Relaxed structures from a DFT study of the gas-phase ligand exchange Ga(CH3)3 + AlI3 → Ga(CH3)2I + Al(CH3)I2

They can include metastable forms and fragments. Learned potentials proposed many of the starting structures.

A free molecule (2 C, 1 Ga, 6 H and 1 I atoms, singlet), relaxed in ωB97X-D3(BJ):
10
pbc="F F F"
Ga -0.241 -0.391 -0.135
C 1.7 -0.561 -0.266
H 2.039 -1.412 0.345
H 1.981 -0.779 -1.309
H 2.226 0.348 0.063
C -1.369 1.09 0.458
H -2.02 0.756 1.28
H -2.026 1.405 -0.369
H -0.781 1.957 0.794
I -1.51 -2.413 -0.862

The products' complex (1 Al, 3 C, 1 Ga, 9 H and 3 I atoms, singlet), relaxed in ωB97X-D3(BJ):
17
pbc="F F F"
Ga 0.474 0.666 1.093
C -0.642 -1.461 -2.616
H -0.636 -2.554 -2.761
H 0.403 -1.125 -2.521
H -1.065 -1.002 -3.526
C 2.09 0.574 -0.001
H 1.886 0.054 -0.948
H 2.456 1.586 -0.232
H 2.884 0.027 0.531
C 0.039 1.406 2.846
H -1.02 1.229 3.08
H 0.225 2.492 2.864
H 0.655 0.936 3.628
Al -1.692 -0.984 -1.063
I -4.084 -1.567 -0.912
I -0.521 -1.841 1.103
I -1.453 1.564 -0.566

An intermediate (1 Al, 3 C, 1 Ga, 9 H and 3 I atoms, singlet), relaxed in ωB97X-D3(BJ):
17
pbc="F F F"
Ga 0.225 0.456 -0.642
C -0.095 -1.294 0.772
H -0.119 -1.735 1.79
H -0.559 -2.031 0.104
H 0.995 -1.269 0.597
C 1.698 1.521 0.067
H 2.651 0.972 -0.005
H 1.794 2.456 -0.506
H 1.52 1.779 1.121
C -0.123 -0.46 -2.33
H -0.096 0.256 -3.165
H 0.634 -1.237 -2.519
H -1.116 -0.934 -2.315
Al -1.454 -0.017 1.607
I -3.498 -1.358 1.915
I -1.998 1.855 -0.094
I -0.46 1.039 3.603

The reactants' complex (1 Al, 3 C, 1 Ga, 9 H and 3 I atoms, singlet), relaxed in ωB97X-D3(BJ):
17
pbc="F F F"
Ga -1.009 -0.156 -0.61
C -1.778 -1.926 -0.312
H -1.095 -2.701 -0.696
H -2.757 -2.053 -0.796
H -1.892 -2.11 0.769
C -1.632 1.354 -1.679
H -2.599 1.163 -2.166
H -1.728 2.249 -1.043
H -0.888 1.593 -2.457
C 0.733 0.155 0.381
H 1.115 1.11 -0.007
H 0.377 0.175 1.423
H 1.315 -0.741 0.116
Al 2.629 0.424 1.563
I 2.21 2.557 2.736
I 4.34 0.499 -0.215
I 2.659 -1.592 2.991
